Relaxed structures from a DFT study of these cases:
- a 2-atom Ag cluster on TiN(111), with a full layer of F in the places of the next N
- a single Ag adatom on TiN(111), with a full layer of F in the places of the next N
- a 3-atom Ag cluster on TiN(111), with a full layer of F in the places of the next N
- a 4-atom Ag cluster on TiN(111), with a full layer of F in the places of the next N
- a 5-atom Ag cluster on TiN(111), with a full layer of F in the places of the next N
- a 6-atom Ag cluster on TiN(111), with a full layer of F in the places of the next N

They can include metastable forms and reference structures, such as a clean host or a free molecule. Learned potentials proposed many of the starting structures, and made any amorphous part.

A slab (Ag2F12N36O12Ti48), relaxed in RPBE with the first 48 atoms held:
110
Lattice="10.3475 0 0 -5.1737 8.9612 0 0 0 27.9" pbc="T T F"
O 1.725 0 2
O 6.898 0 2
O -0.862 1.494 2
O 4.311 1.494 2
O 1.725 2.987 2
O 6.898 2.987 2
O -0.862 4.481 2
O 4.311 4.481 2
O -3.449 5.974 2
O 1.725 5.974 2
O -0.862 7.468 2
O 4.311 7.468 2
Ti 3.449 0 2.95
Ti 8.623 0 2.95
Ti 0.862 1.494 2.95
Ti 6.036 1.494 2.95
Ti -1.725 2.987 2.95
Ti 3.449 2.987 2.95
Ti 0.862 4.481 2.95
Ti 6.036 4.481 2.95
Ti -1.725 5.974 2.95
Ti 3.449 5.974 2.95
Ti -4.312 7.468 2.95
Ti 0.862 7.468 2.95
N 0 0 4.17
N 5.174 0 4.17
N 2.587 1.494 4.17
N 7.761 1.494 4.17
N 0 2.987 4.17
N 5.174 2.987 4.17
N -2.587 4.481 4.17
N 2.587 4.481 4.17
N 0 5.974 4.17
N 5.174 5.974 4.17
N -2.587 7.468 4.17
N 2.587 7.468 4.17
Ti 1.725 0 5.389
Ti 6.898 0 5.389
Ti -0.862 1.494 5.389
Ti 4.311 1.494 5.389
Ti 1.725 2.987 5.389
Ti 6.898 2.987 5.389
Ti -0.862 4.481 5.389
Ti 4.311 4.481 5.389
Ti -3.449 5.974 5.389
Ti 1.725 5.974 5.389
Ti -0.862 7.468 5.389
Ti 4.311 7.468 5.389
N 8.622 0.002 6.659
N 0.862 1.494 6.664
N 6.038 1.494 6.658
N 3.448 2.989 6.659
N 8.622 2.986 6.658
N 0.864 4.48 6.657
N 6.036 4.481 6.664
N -1.725 5.976 6.659
N 3.448 5.973 6.658
N -4.31 7.468 6.658
N 0.862 7.468 6.664
N -1.725 8.96 6.658
Ti 5.171 0.007 7.925
Ti 2.593 1.493 7.923
Ti 7.76 1.495 7.925
Ti -0.003 2.994 7.925
Ti 5.172 2.981 7.924
Ti -2.58 4.48 7.924
Ti 2.586 4.482 7.926
Ti -0.002 5.968 7.922
Ti 5.17 5.981 7.924
Ti -2.588 7.469 7.926
Ti 2.594 7.467 7.924
Ti 5.172 8.954 7.924
N 4.312 1.494 9.134
N -0.861 4.48 9.134
N 4.312 7.467 9.134
N 6.901 0.005 9.169
N 9.48 1.494 9.171
N 1.726 2.993 9.169
N 6.901 2.982 9.165
N 4.306 4.481 9.171
N -3.447 5.979 9.169
N 1.728 5.969 9.164
N -0.867 7.468 9.17
N -3.447 8.956 9.165
Ti 3.459 0.028 10.27
Ti 0.866 1.491 10.269
Ti 6.009 1.497 10.271
Ti -1.714 3.014 10.271
Ti 3.462 2.961 10.272
Ti 0.835 4.486 10.272
Ti 6.039 4.478 10.269
Ti -1.71 5.947 10.27
Ti 3.459 6.001 10.272
Ti 0.866 7.463 10.268
Ti 6.008 7.471 10.271
Ti 3.463 8.935 10.271
F 7.76 1.493 11.542
F 2.586 4.48 11.537
F -2.585 7.468 11.543
F 0.003 0.007 11.588
F 2.58 1.494 11.588
F 0.005 2.981 11.577
F 5.176 2.994 11.588
F 7.752 4.483 11.589
F 0.003 5.981 11.586
F 5.178 5.968 11.582
F 2.579 7.47 11.59
F 0.002 8.954 11.583
Ag 1.906 2.707 15.457
Ag 0.646 4.999 15.475

A slab (Ag2F12N36O12Ti48), relaxed in PBEsol with the first 48 atoms held:
110
Lattice="10.3475 0 0 -5.1737 8.9612 0 0 0 27.9" pbc="T T F"
O 1.725 0 2
O 6.898 0 2
O -0.862 1.494 2
O 4.311 1.494 2
O 1.725 2.987 2
O 6.898 2.987 2
O -0.862 4.481 2
O 4.311 4.481 2
O -3.449 5.974 2
O 1.725 5.974 2
O -0.862 7.468 2
O 4.311 7.468 2
Ti 3.449 0 2.95
Ti 8.623 0 2.95
Ti 0.862 1.494 2.95
Ti 6.036 1.494 2.95
Ti -1.725 2.987 2.95
Ti 3.449 2.987 2.95
Ti 0.862 4.481 2.95
Ti 6.036 4.481 2.95
Ti -1.725 5.974 2.95
Ti 3.449 5.974 2.95
Ti -4.312 7.468 2.95
Ti 0.862 7.468 2.95
N 0 0 4.17
N 5.174 0 4.17
N 2.587 1.494 4.17
N 7.761 1.494 4.17
N 0 2.987 4.17
N 5.174 2.987 4.17
N -2.587 4.481 4.17
N 2.587 4.481 4.17
N 0 5.974 4.17
N 5.174 5.974 4.17
N -2.587 7.468 4.17
N 2.587 7.468 4.17
Ti 1.725 0 5.389
Ti 6.898 0 5.389
Ti -0.862 1.494 5.389
Ti 4.311 1.494 5.389
Ti 1.725 2.987 5.389
Ti 6.898 2.987 5.389
Ti -0.862 4.481 5.389
Ti 4.311 4.481 5.389
Ti -3.449 5.974 5.389
Ti 1.725 5.974 5.389
Ti -0.862 7.468 5.389
Ti 4.311 7.468 5.389
N 8.622 0.002 6.612
N 0.862 1.494 6.616
N 6.037 1.493 6.611
N -1.724 2.986 6.611
N 3.448 2.989 6.612
N 0.864 4.481 6.612
N 6.036 4.481 6.615
N -1.725 5.976 6.612
N 3.448 5.972 6.611
N -4.31 7.468 6.61
N 0.862 7.468 6.616
N -1.725 8.96 6.611
Ti 5.17 0.006 7.85
Ti 7.759 1.494 7.848
Ti 5.172 2.981 7.849
Ti -2.581 4.48 7.85
Ti 5.171 5.98 7.848
Ti -2.587 7.469 7.849
Ti 2.593 7.467 7.849
Ti 5.172 8.955 7.849
Ti 2.592 1.493 7.85
Ti -0.002 2.994 7.852
Ti 2.585 4.482 7.851
Ti -0.002 5.968 7.85
N 4.312 1.493 9.033
N -0.861 4.48 9.035
N 4.313 7.469 9.03
N 6.899 0.004 9.056
N 9.482 1.494 9.058
N 1.726 2.992 9.061
N 6.898 2.983 9.052
N 4.307 4.481 9.058
N -3.447 5.978 9.056
N 1.727 5.97 9.057
N -0.866 7.468 9.059
N -3.447 8.957 9.054
Ti 3.456 0.02 10.126
Ti 0.864 1.49 10.126
Ti 6.016 1.497 10.125
Ti -1.722 3.007 10.125
Ti 3.461 2.967 10.127
Ti 0.842 4.483 10.133
Ti 6.039 4.479 10.124
Ti -1.716 5.954 10.126
Ti 3.459 5.997 10.126
Ti 0.866 7.466 10.125
Ti 6.015 7.47 10.125
Ti 3.459 8.941 10.125
F 2.602 4.487 11.347
F 0.002 0.002 11.387
F 2.585 1.489 11.402
F 7.758 1.492 11.355
F -0.012 2.972 11.374
F 5.178 2.99 11.387
F 7.754 4.483 11.389
F -0.003 5.988 11.401
F 5.179 5.972 11.382
F -2.587 7.468 11.358
F 2.582 7.471 11.39
F 0.002 8.958 11.384
Ag 1.89 2.701 14.295
Ag 0.693 4.918 14.325

A slab (Ag2F12N36O12Ti48), relaxed in RPBE with the first 48 atoms held:
110
Lattice="10.3475 0 0 -5.1737 8.9612 0 0 0 27.9" pbc="T T F"
O 1.725 0 2
O 6.898 0 2
O -0.862 1.494 2
O 4.311 1.494 2
O 1.725 2.987 2
O 6.898 2.987 2
O -0.862 4.481 2
O 4.311 4.481 2
O -3.449 5.974 2
O 1.725 5.974 2
O -0.862 7.468 2
O 4.311 7.468 2
Ti 3.449 0 2.95
Ti 8.623 0 2.95
Ti 0.862 1.494 2.95
Ti 6.036 1.494 2.95
Ti -1.725 2.987 2.95
Ti 3.449 2.987 2.95
Ti 0.862 4.481 2.95
Ti 6.036 4.481 2.95
Ti -1.725 5.974 2.95
Ti 3.449 5.974 2.95
Ti -4.312 7.468 2.95
Ti 0.862 7.468 2.95
N 0 0 4.17
N 5.174 0 4.17
N 2.587 1.494 4.17
N 7.761 1.494 4.17
N 0 2.987 4.17
N 5.174 2.987 4.17
N -2.587 4.481 4.17
N 2.587 4.481 4.17
N 0 5.974 4.17
N 5.174 5.974 4.17
N -2.587 7.468 4.17
N 2.587 7.468 4.17
Ti 1.725 0 5.389
Ti 6.898 0 5.389
Ti -0.862 1.494 5.389
Ti 4.311 1.494 5.389
Ti 1.725 2.987 5.389
Ti 6.898 2.987 5.389
Ti -0.862 4.481 5.389
Ti 4.311 4.481 5.389
Ti -3.449 5.974 5.389
Ti 1.725 5.974 5.389
Ti -0.862 7.468 5.389
Ti 4.311 7.468 5.389
N 8.622 0.002 6.658
N 0.862 1.494 6.665
N 6.038 1.494 6.658
N 3.448 2.989 6.658
N 8.622 2.985 6.658
N 0.865 4.481 6.658
N 6.036 4.481 6.665
N -1.726 5.976 6.658
N 3.448 5.972 6.658
N -4.309 7.468 6.658
N 0.862 7.468 6.665
N -1.726 8.959 6.658
Ti 5.169 0.008 7.924
Ti 2.596 1.493 7.924
Ti 7.761 1.494 7.926
Ti -0.005 2.995 7.923
Ti 5.169 2.98 7.923
Ti -2.578 4.48 7.924
Ti 2.587 4.481 7.926
Ti -0.004 5.967 7.923
Ti 5.169 5.982 7.923
Ti -2.586 7.468 7.926
Ti 2.596 7.467 7.923
Ti 5.169 8.954 7.924
N 4.311 1.493 9.124
N -0.862 4.481 9.124
N 4.311 7.468 9.123
N 6.902 0.007 9.174
N 9.477 1.494 9.172
N 1.728 2.994 9.173
N 6.903 2.981 9.171
N 4.304 4.481 9.171
N -3.445 5.981 9.173
N 1.729 5.968 9.171
N -0.87 7.468 9.172
N -3.445 8.955 9.171
Ti 3.468 0.034 10.274
Ti 0.862 1.492 10.27
Ti 5.997 1.496 10.273
Ti -1.705 3.021 10.273
Ti 3.47 2.953 10.273
Ti 0.822 4.482 10.272
Ti 6.035 4.479 10.269
Ti -1.703 5.941 10.273
Ti 3.469 6.009 10.271
Ti 0.861 7.466 10.269
Ti 5.996 7.47 10.273
Ti 3.47 8.928 10.273
F 7.761 1.494 11.529
F 2.588 4.482 11.539
F -2.587 7.468 11.529
F 0.005 0.009 11.591
F 2.577 1.496 11.59
F 0.007 2.979 11.59
F 5.178 2.998 11.593
F 7.75 4.481 11.588
F 0.007 5.983 11.593
F 5.177 5.965 11.59
F 2.577 7.466 11.591
F 0.006 8.952 11.588
Ag 2.518 4.427 14.929
Ag 2.11 3.769 17.418

A slab (Ag2F12N36O12Ti48), relaxed in PBEsol with the first 48 atoms held:
110
Lattice="10.3475 0 0 -5.1737 8.9612 0 0 0 27.9" pbc="T T F"
O 1.725 0 2
O 6.898 0 2
O -0.862 1.494 2
O 4.311 1.494 2
O 1.725 2.987 2
O 6.898 2.987 2
O -0.862 4.481 2
O 4.311 4.481 2
O -3.449 5.974 2
O 1.725 5.974 2
O -0.862 7.468 2
O 4.311 7.468 2
Ti 3.449 0 2.95
Ti 8.623 0 2.95
Ti 0.862 1.494 2.95
Ti 6.036 1.494 2.95
Ti -1.725 2.987 2.95
Ti 3.449 2.987 2.95
Ti 0.862 4.481 2.95
Ti 6.036 4.481 2.95
Ti -1.725 5.974 2.95
Ti 3.449 5.974 2.95
Ti -4.312 7.468 2.95
Ti 0.862 7.468 2.95
N 0 0 4.17
N 5.174 0 4.17
N 2.587 1.494 4.17
N 7.761 1.494 4.17
N 0 2.987 4.17
N 5.174 2.987 4.17
N -2.587 4.481 4.17
N 2.587 4.481 4.17
N 0 5.974 4.17
N 5.174 5.974 4.17
N -2.587 7.468 4.17
N 2.587 7.468 4.17
Ti 1.725 0 5.389
Ti 6.898 0 5.389
Ti -0.862 1.494 5.389
Ti 4.311 1.494 5.389
Ti 1.725 2.987 5.389
Ti 6.898 2.987 5.389
Ti -0.862 4.481 5.389
Ti 4.311 4.481 5.389
Ti -3.449 5.974 5.389
Ti 1.725 5.974 5.389
Ti -0.862 7.468 5.389
Ti 4.311 7.468 5.389
N 3.449 -0.001 6.611
N 8.622 0.001 6.611
N 0.862 1.493 6.614
N 6.037 1.494 6.612
N -1.725 2.986 6.611
N 3.448 2.989 6.612
N 0.864 4.48 6.612
N 6.036 4.481 6.614
N -1.725 5.975 6.612
N 3.448 5.973 6.612
N -4.31 7.468 6.611
N 0.862 7.468 6.614
Ti 2.591 1.493 7.849
Ti 7.76 1.494 7.849
Ti -0.002 2.99 7.849
Ti 5.171 2.984 7.849
Ti -0.002 5.971 7.85
Ti 5.171 5.977 7.849
Ti -2.587 7.468 7.849
Ti 2.591 7.467 7.849
Ti 5.171 0.004 7.85
Ti -2.582 4.48 7.85
Ti 2.587 4.481 7.853
Ti 5.171 8.957 7.851
N 4.312 1.493 9.037
N -0.863 4.48 9.037
N 4.312 7.468 9.036
N 6.9 0.002 9.055
N 9.482 1.494 9.054
N 1.726 2.99 9.058
N 6.899 2.985 9.054
N 4.308 4.481 9.057
N -3.448 5.976 9.055
N 1.727 5.971 9.057
N -0.865 7.468 9.054
N -3.448 8.959 9.054
Ti 3.456 0.012 10.126
Ti 0.862 1.492 10.125
Ti 6.021 1.495 10.126
Ti -1.718 2.999 10.126
Ti 3.461 2.967 10.124
Ti 0.839 4.481 10.124
Ti 6.036 4.479 10.124
Ti -1.716 5.962 10.126
Ti 3.461 5.995 10.124
Ti 0.862 7.467 10.124
Ti 6.021 7.469 10.126
Ti 3.457 8.949 10.125
F 0 0.001 11.381
F 2.586 1.493 11.381
F 7.76 1.493 11.359
F 0 2.986 11.381
F 5.175 2.989 11.384
F 2.587 4.481 11.392
F 7.757 4.481 11.38
F 0.001 5.976 11.384
F 5.174 5.973 11.383
F -2.587 7.467 11.359
F 2.586 7.467 11.383
F 0.002 8.958 11.38
Ag 2.266 3.996 13.935
Ag 1.752 3.194 16.264

A slab (Ag3F12N36O12Ti48), relaxed in r2SCAN+rVV10 with the first 48 atoms held:
111
Lattice="10.3475 0 0 -5.1737 8.9612 0 0 0 27.9" pbc="T T F"
O 1.725 0 2
O 6.898 0 2
O -0.862 1.494 2
O 4.311 1.494 2
O 1.725 2.987 2
O 6.898 2.987 2
O -0.862 4.481 2
O 4.311 4.481 2
O -3.449 5.974 2
O 1.725 5.974 2
O -0.862 7.468 2
O 4.311 7.468 2
Ti 3.449 0 2.95
Ti 8.623 0 2.95
Ti 0.862 1.494 2.95
Ti 6.036 1.494 2.95
Ti -1.725 2.987 2.95
Ti 3.449 2.987 2.95
Ti 0.862 4.481 2.95
Ti 6.036 4.481 2.95
Ti -1.725 5.974 2.95
Ti 3.449 5.974 2.95
Ti -4.312 7.468 2.95
Ti 0.862 7.468 2.95
N 0 0 4.17
N 5.174 0 4.17
N 2.587 1.494 4.17
N 7.761 1.494 4.17
N 0 2.987 4.17
N 5.174 2.987 4.17
N -2.587 4.481 4.17
N 2.587 4.481 4.17
N 0 5.974 4.17
N 5.174 5.974 4.17
N -2.587 7.468 4.17
N 2.587 7.468 4.17
Ti 1.725 0 5.389
Ti 6.898 0 5.389
Ti -0.862 1.494 5.389
Ti 4.311 1.494 5.389
Ti 1.725 2.987 5.389
Ti 6.898 2.987 5.389
Ti -0.862 4.481 5.389
Ti 4.311 4.481 5.389
Ti -3.449 5.974 5.389
Ti 1.725 5.974 5.389
Ti -0.862 7.468 5.389
Ti 4.311 7.468 5.389
N 8.623 0.004 6.625
N 0.862 1.493 6.636
N 6.04 1.492 6.625
N 3.448 2.99 6.623
N 8.619 2.985 6.624
N 0.866 4.481 6.623
N 6.036 4.48 6.636
N -1.729 5.977 6.625
N 3.447 5.972 6.622
N -4.307 7.47 6.625
N 0.862 7.468 6.636
N -1.725 8.956 6.624
Ti 5.168 0.009 7.881
Ti 2.601 1.492 7.862
Ti 7.76 1.493 7.867
Ti -0.008 2.997 7.868
Ti 5.17 2.975 7.869
Ti -2.577 4.481 7.881
Ti 2.586 4.48 7.87
Ti -0.009 5.963 7.862
Ti 5.169 5.988 7.862
Ti -2.587 7.467 7.873
Ti 2.599 7.471 7.868
Ti 5.169 8.952 7.882
N 4.317 1.486 9.01
N -0.872 4.481 9.01
N 4.316 7.476 9.01
N 6.903 0.016 9.109
N 9.47 1.488 9.113
N 1.731 3.003 9.101
N 6.909 2.976 9.114
N 4.295 4.478 9.105
N -3.435 5.986 9.11
N 1.733 5.96 9.105
N -0.879 7.474 9.114
N -3.447 8.943 9.114
Ti 3.473 0.07 10.189
Ti 0.869 1.5 10.167
Ti 5.967 1.499 10.186
Ti 3.487 2.908 10.166
Ti -1.682 3.044 10.186
Ti 0.775 4.482 10.165
Ti 6.031 4.487 10.166
Ti -1.68 5.918 10.188
Ti 3.497 6.048 10.166
Ti 0.865 7.465 10.166
Ti 5.964 7.452 10.189
Ti 3.475 8.895 10.186
F 2.587 4.48 11.314
F 7.76 1.493 11.372
F -2.588 7.467 11.373
F 0.016 0.024 11.467
F 2.543 1.523 11.523
F 0.044 2.965 11.504
F 5.17 3.035 11.498
F 7.731 4.482 11.47
F 5.169 5.921 11.522
F 0.047 5.997 11.517
F 2.546 7.438 11.504
F 0.012 8.935 11.471
Ag 1.935 3.093 13.741
Ag 4.117 4.62 13.747
Ag 1.704 5.746 13.735

A slab (Ag3F12N36O12Ti48, net moment 0.3 μB), relaxed in r2SCAN+rVV10 with the first 48 atoms held:
111
Lattice="10.3475 0 0 -5.1737 8.9612 0 0 0 27.9" pbc="T T F"
O 1.725 0 2
O 6.898 0 2
O -0.862 1.494 2
O 4.311 1.494 2
O 1.725 2.987 2
O 6.898 2.987 2
O -0.862 4.481 2
O 4.311 4.481 2
O -3.449 5.974 2
O 1.725 5.974 2
O -0.862 7.468 2
O 4.311 7.468 2
Ti 3.449 0 2.95
Ti 8.623 0 2.95
Ti 0.862 1.494 2.95
Ti 6.036 1.494 2.95
Ti -1.725 2.987 2.95
Ti 3.449 2.987 2.95
Ti 0.862 4.481 2.95
Ti 6.036 4.481 2.95
Ti -1.725 5.974 2.95
Ti 3.449 5.974 2.95
Ti -4.312 7.468 2.95
Ti 0.862 7.468 2.95
N 0 0 4.17
N 5.174 0 4.17
N 2.587 1.494 4.17
N 7.761 1.494 4.17
N 0 2.987 4.17
N 5.174 2.987 4.17
N -2.587 4.481 4.17
N 2.587 4.481 4.17
N 0 5.974 4.17
N 5.174 5.974 4.17
N -2.587 7.468 4.17
N 2.587 7.468 4.17
Ti 1.725 0 5.389
Ti 6.898 0 5.389
Ti -0.862 1.494 5.389
Ti 4.311 1.494 5.389
Ti 1.725 2.987 5.389
Ti 6.898 2.987 5.389
Ti -0.862 4.481 5.389
Ti 4.311 4.481 5.389
Ti -3.449 5.974 5.389
Ti 1.725 5.974 5.389
Ti -0.862 7.468 5.389
Ti 4.311 7.468 5.389
N 3.449 0.005 6.625
N 0.867 1.492 6.624
N 6.036 1.493 6.636
N -1.727 2.99 6.623
N 3.446 2.984 6.624
N 0.863 4.481 6.635
N 6.039 4.481 6.623
N -1.726 5.971 6.623
N 3.446 5.977 6.625
N -4.311 7.468 6.636
N 0.866 7.47 6.625
N 3.449 8.958 6.624
Ti -0.005 0.009 7.882
Ti 2.586 1.494 7.873
Ti 7.773 1.491 7.869
Ti -0.005 2.974 7.862
Ti 5.165 2.998 7.863
Ti -2.587 4.481 7.871
Ti 2.598 4.48 7.881
Ti -0.005 5.987 7.868
Ti 5.166 5.965 7.869
Ti -2.573 7.47 7.864
Ti 2.587 7.467 7.867
Ti -0.005 8.952 7.882
N -0.858 1.486 9.012
N 4.303 4.481 9.013
N -0.858 7.475 9.013
N 1.727 0.018 9.111
N 4.295 1.486 9.113
N 1.739 2.975 9.11
N 6.908 3 9.102
N -0.879 4.483 9.104
N 1.735 5.986 9.109
N 6.905 5.959 9.104
N 4.297 7.472 9.112
N 1.728 8.945 9.111
Ti 8.648 0.065 10.185
Ti 0.793 1.507 10.186
Ti 6.038 1.501 10.168
Ti -1.682 2.915 10.166
Ti 3.497 3.042 10.188
Ti 0.86 4.479 10.162
Ti 5.952 4.474 10.167
Ti 3.49 5.919 10.184
Ti -1.687 6.049 10.166
Ti -4.306 7.464 10.168
Ti 0.794 7.46 10.185
Ti -1.702 8.892 10.188
F 7.756 4.479 11.322
F 2.585 1.494 11.374
F 2.586 7.468 11.372
F 5.184 0.023 11.468
F 7.725 1.52 11.497
F 0.001 3.039 11.525
F 5.218 2.968 11.512
F 2.556 4.478 11.469
F 0.001 5.923 11.499
F 5.211 5.993 11.489
F -2.625 7.441 11.523
F -5.161 8.944 11.465
Ag -0.889 4.291 13.682
Ag 6.982 3.324 13.838
Ag -2.942 5.957 13.826

A slab (Ag3F12N36O12Ti48, net moment 0.3 μB), relaxed in r2SCAN+rVV10 with the first 48 atoms held:
111
Lattice="10.3475 0 0 -5.1737 8.9612 0 0 0 27.9" pbc="T T F"
O 1.725 0 2
O 6.898 0 2
O -0.862 1.494 2
O 4.311 1.494 2
O 1.725 2.987 2
O 6.898 2.987 2
O -0.862 4.481 2
O 4.311 4.481 2
O -3.449 5.974 2
O 1.725 5.974 2
O -0.862 7.468 2
O 4.311 7.468 2
Ti 3.449 0 2.95
Ti 8.623 0 2.95
Ti 0.862 1.494 2.95
Ti 6.036 1.494 2.95
Ti -1.725 2.987 2.95
Ti 3.449 2.987 2.95
Ti 0.862 4.481 2.95
Ti 6.036 4.481 2.95
Ti -1.725 5.974 2.95
Ti 3.449 5.974 2.95
Ti -4.312 7.468 2.95
Ti 0.862 7.468 2.95
N 0 0 4.17
N 5.174 0 4.17
N 2.587 1.494 4.17
N 7.761 1.494 4.17
N 0 2.987 4.17
N 5.174 2.987 4.17
N -2.587 4.481 4.17
N 2.587 4.481 4.17
N 0 5.974 4.17
N 5.174 5.974 4.17
N -2.587 7.468 4.17
N 2.587 7.468 4.17
Ti 1.725 0 5.389
Ti 6.898 0 5.389
Ti -0.862 1.494 5.389
Ti 4.311 1.494 5.389
Ti 1.725 2.987 5.389
Ti 6.898 2.987 5.389
Ti -0.862 4.481 5.389
Ti 4.311 4.481 5.389
Ti -3.449 5.974 5.389
Ti 1.725 5.974 5.389
Ti -0.862 7.468 5.389
Ti 4.311 7.468 5.389
N 3.449 0 6.634
N 8.625 0 6.625
N 0.86 1.491 6.625
N 6.034 1.496 6.623
N -1.724 2.987 6.635
N 3.453 2.986 6.623
N 0.86 4.483 6.624
N 6.035 4.478 6.623
N -1.72 5.976 6.624
N 3.449 5.975 6.634
N -4.312 7.472 6.623
N 0.861 7.465 6.625
Ti 0 0 7.868
Ti 5.185 0 7.871
Ti 2.579 1.502 7.873
Ti 7.753 1.485 7.872
Ti 0.011 2.988 7.879
Ti 5.176 2.987 7.87
Ti -2.592 4.492 7.867
Ti 2.58 4.47 7.865
Ti 0.003 5.973 7.873
Ti 5.186 5.975 7.869
Ti -2.593 7.459 7.876
Ti 2.58 7.477 7.878
N 1.72 2.987 9.022
N -3.446 5.981 9.022
N 1.726 8.959 9.025
N -0.855 1.483 9.107
N 4.318 1.507 9.105
N 6.885 2.985 9.102
N -0.846 4.49 9.109
N 4.321 4.469 9.102
N 1.709 5.975 9.103
N -0.859 7.452 9.109
N 4.315 7.482 9.104
N -3.464 8.959 9.106
Ti 3.449 0.003 10.172
Ti 8.561 0.004 10.183
Ti 6.069 1.431 10.175
Ti 0.899 1.544 10.182
Ti 3.379 2.983 10.165
Ti 8.621 2.985 10.166
Ti 0.9 4.431 10.184
Ti 6.073 4.536 10.157
Ti -1.783 5.968 10.179
Ti 3.445 5.978 10.156
Ti -4.284 7.419 10.178
Ti 0.89 7.522 10.181
F 5.173 2.998 11.388
F 0.001 5.967 11.38
F 5.172 8.959 11.375
F 5.154 0.004 11.465
F 2.606 1.488 11.472
F 7.759 1.536 11.482
F -0.025 2.993 11.466
F 7.753 4.44 11.538
F 2.654 4.499 11.546
F 5.137 5.948 11.488
F 2.604 7.437 11.468
F -2.579 7.474 11.464
Ag 4.049 4.461 13.537
Ag 6.722 3.971 13.663
Ag 5.227 3.951 15.807

A slab (Ag3F12N36O12Ti48, net moment 0.3 μB), relaxed in r2SCAN+rVV10 with the first 48 atoms held:
111
Lattice="10.3475 0 0 -5.1737 8.9612 0 0 0 27.9" pbc="T T F"
O 1.725 0 2
O 6.898 0 2
O -0.862 1.494 2
O 4.311 1.494 2
O 1.725 2.987 2
O 6.898 2.987 2
O -0.862 4.481 2
O 4.311 4.481 2
O -3.449 5.974 2
O 1.725 5.974 2
O -0.862 7.468 2
O 4.311 7.468 2
Ti 3.449 0 2.95
Ti 8.623 0 2.95
Ti 0.862 1.494 2.95
Ti 6.036 1.494 2.95
Ti -1.725 2.987 2.95
Ti 3.449 2.987 2.95
Ti 0.862 4.481 2.95
Ti 6.036 4.481 2.95
Ti -1.725 5.974 2.95
Ti 3.449 5.974 2.95
Ti -4.312 7.468 2.95
Ti 0.862 7.468 2.95
N 0 0 4.17
N 5.174 0 4.17
N 2.587 1.494 4.17
N 7.761 1.494 4.17
N 0 2.987 4.17
N 5.174 2.987 4.17
N -2.587 4.481 4.17
N 2.587 4.481 4.17
N 0 5.974 4.17
N 5.174 5.974 4.17
N -2.587 7.468 4.17
N 2.587 7.468 4.17
Ti 1.725 0 5.389
Ti 6.898 0 5.389
Ti -0.862 1.494 5.389
Ti 4.311 1.494 5.389
Ti 1.725 2.987 5.389
Ti 6.898 2.987 5.389
Ti -0.862 4.481 5.389
Ti 4.311 4.481 5.389
Ti -3.449 5.974 5.389
Ti 1.725 5.974 5.389
Ti -0.862 7.468 5.389
Ti 4.311 7.468 5.389
N 3.45 0 6.635
N 0.861 1.491 6.622
N 6.034 1.496 6.624
N -1.725 2.988 6.634
N 3.454 2.988 6.625
N 0.861 4.485 6.623
N 6.034 4.477 6.624
N -1.722 5.974 6.625
N 3.449 5.974 6.635
N -4.313 7.47 6.623
N 0.86 7.465 6.624
N 3.453 8.96 6.624
Ti 5.184 0.002 7.877
Ti 2.582 1.505 7.867
Ti 7.754 1.483 7.867
Ti 0.012 2.989 7.87
Ti 5.176 2.984 7.874
Ti -2.593 4.49 7.877
Ti 2.58 4.471 7.877
Ti -0.001 5.973 7.867
Ti 5.185 5.974 7.87
Ti -2.595 7.459 7.875
Ti 2.58 7.475 7.873
Ti -5.173 8.96 7.869
N 6.893 0 9.024
N 1.727 2.994 9.025
N -3.448 5.972 9.028
N -0.853 1.482 9.103
N 4.328 1.503 9.106
N 6.883 2.987 9.104
N -0.858 4.495 9.101
N 4.314 4.465 9.109
N 1.71 5.972 9.106
N -0.856 7.458 9.108
N 4.318 7.481 9.103
N -3.463 8.959 9.104
Ti 3.45 0 10.167
Ti 6.071 1.444 10.184
Ti 0.898 1.547 10.156
Ti -1.728 2.994 10.156
Ti 3.393 2.981 10.178
Ti 0.889 4.434 10.177
Ti 6.064 4.534 10.182
Ti -1.785 5.975 10.183
Ti 3.451 5.979 10.173
Ti 6.067 7.406 10.176
Ti 0.897 7.518 10.182
Ti 3.381 8.956 10.165
F -0.002 0.012 11.392
F 5.175 2.98 11.382
F -0.001 5.973 11.376
F 5.15 0.005 11.468
F 2.579 1.457 11.538
F 7.826 1.512 11.544
F -0.034 2.963 11.486
F 7.777 4.449 11.47
F 2.595 4.486 11.463
F 5.155 5.976 11.466
F -2.586 7.508 11.477
F 2.605 7.463 11.472
Ag 9.201 1.488 13.539
Ag 1.535 1.06 13.666
Ag 0.05 1.075 15.818
